Relaxed point defects in Zn5Te4Se (P3m1)

Each is one defect in a periodic cell, named by the atoms that it adds and removes. Nearby atoms may have rearranged, and its site needn't be the most stable one. Unless it was free, the lattice is the bulk crystal's, which may come from another functional.

One interstitial Na atom (NaSe8Te32Zn40), relaxed in r2SCAN+rVV10 with the lattice free:
81
Lattice="4.2561 7.3719 0 4.2561 -7.3719 0 0 0 -34.7609" pbc="T T T"
Zn 4.257 7.353 -34.756
Te 2.148 -3.694 -32.149
Te 6.366 -3.694 -32.149
Te 4.257 -0.041 -32.149
Te 4.257 7.353 -32.112
Zn 4.257 2.438 -31.346
Zn 4.257 -4.933 -31.195
Zn 2.129 -1.248 -31.195
Zn 6.385 -1.248 -31.195
Se 4.257 2.438 -28.875
Se 4.257 -4.931 -28.734
Se 2.132 -1.249 -28.734
Se 6.382 -1.249 -28.734
Zn 4.257 0.117 -28.143
Zn 2.247 3.599 -28.143
Zn 6.267 3.599 -28.143
Zn 4.257 7.353 -28.057
Na 4.257 -2.476 -26.998
Te 4.257 0.032 -25.39
Te 2.173 3.641 -25.39
Te 6.341 3.641 -25.39
Te 4.257 7.353 -25.4
Zn 4.257 -4.948 -24.44
Zn 2.116 -1.241 -24.44
Zn 6.398 -1.241 -24.44
Zn 4.257 2.438 -24.345
Se 4.257 -4.932 -22.005
Se 2.131 -1.249 -22.005
Se 6.383 -1.249 -22.005
Se 4.257 2.438 -21.946
Zn 2.144 -3.696 -21.315
Zn 6.37 -3.696 -21.315
Zn 4.257 -0.037 -21.315
Zn 4.257 7.353 -21.327
Te 4.257 -0.022 -18.664
Te 2.126 3.668 -18.664
Te 6.388 3.668 -18.664
Te 4.257 7.353 -18.673
Zn 4.257 -4.936 -17.754
Zn 2.127 -1.247 -17.754
Zn 6.387 -1.247 -17.754
Zn 4.257 2.438 -17.76
Te 4.257 -4.935 -15.117
Te 2.128 -1.247 -15.117
Te 6.386 -1.247 -15.117
Te 4.257 2.438 -15.121
Zn 4.257 -0.018 -14.208
Zn 2.13 3.666 -14.208
Zn 6.384 3.666 -14.208
Zn 4.257 7.353 -14.204
Te 4.257 -0.019 -11.571
Te 2.129 3.667 -11.571
Te 6.385 3.667 -11.571
Te 4.257 7.353 -11.568
Zn 4.257 -4.933 -10.659
Zn 2.13 -1.248 -10.659
Zn 6.384 -1.248 -10.659
Zn 4.257 2.438 -10.659
Te 4.257 -4.932 -8.022
Te 2.13 -1.248 -8.022
Te 6.384 -1.248 -8.022
Te 4.257 2.438 -8.022
Zn 4.257 -0.019 -7.11
Zn 2.129 3.666 -7.11
Zn 6.384 3.666 -7.11
Zn 4.257 7.353 -7.117
Te 4.257 -0.018 -4.473
Te 2.13 3.666 -4.473
Te 6.384 3.666 -4.473
Te 4.257 7.353 -4.481
Zn 4.257 -4.936 -3.567
Zn 2.127 -1.247 -3.567
Zn 6.387 -1.247 -3.567
Zn 4.257 2.438 -3.557
Te 4.257 -4.941 -0.93
Te 2.123 -1.244 -0.93
Te 6.391 -1.244 -0.93
Te 4.257 2.438 -0.918
Zn 2.137 -3.701 -0.026
Zn 4.257 -0.028 -0.026
Zn 2.121 3.671 -0.026
